Relaxed structures: P42/nmc HgI2(001) on Fm-3m CsH(100)

1 cell of HgI2(001) on 1 of CsH(100), with [010] along [011]; the film is strained by +1.4% and +1.4% in the plane and −1.8% along its normal. The learned potential PET-MAD placed the film on the substrate, for up to three pairs of terminations. DFT then relaxed up to 6 Å on each side of the interface, with the rest of the substrate held and the rest of the film rigid, and the same atoms of each slab alone.

The interface (6 Cs, 6 H, 4 Hg and 8 I atoms), relaxed in r2SCAN+rVV10:
24
Lattice="4.4652 0 0 0 4.4652 0 0 0 53.76" pbc="T T F"
Cs 2.232 2.231 6.77
H 4.46 4.459 6.835
Cs 0.012 0.009 9.925
H 2.224 2.231 9.911
H 0 0 13.091
Cs 2.233 2.233 13.091
Cs 0 0 16.248
H 2.233 2.233 16.248
H 4.456 0.055 19.445
Cs 2.221 2.292 19.39
H 2.362 2.209 22.481
Cs 0.013 0.12 22.71
I 2.099 2.528 24.933
Hg 1.27 3.527 27.316
I 3.921 0.636 28.609
I 1.786 2.758 31.283
Hg 4.026 2.754 33.021
I 4.001 0.523 34.758
I 1.791 2.757 37.453
Hg 1.779 0.526 39.19
I 4.017 0.521 40.928
I 1.781 2.76 43.543
Hg 4.021 2.742 45.28
I 3.986 0.514 47.017

The strained slab of P42/nmc HgI2(001) alone (4 Hg and 8 I atoms), relaxed in r2SCAN+rVV10:
12
Lattice="4.4652 0 0 0 4.4652 0 0 0 35.84" pbc="T T F"
I 1.747 2.745 7.017
Hg 1.825 0.514 8.751
I 4.045 0.511 10.488
I 1.809 2.745 13.09
Hg 4.048 2.741 14.828
I 4.024 0.51 16.564
I 1.813 2.744 19.26
Hg 1.801 0.513 20.996
I 4.039 0.508 22.735
I 1.803 2.747 25.35
Hg 4.043 2.729 27.086
I 4.009 0.501 28.823
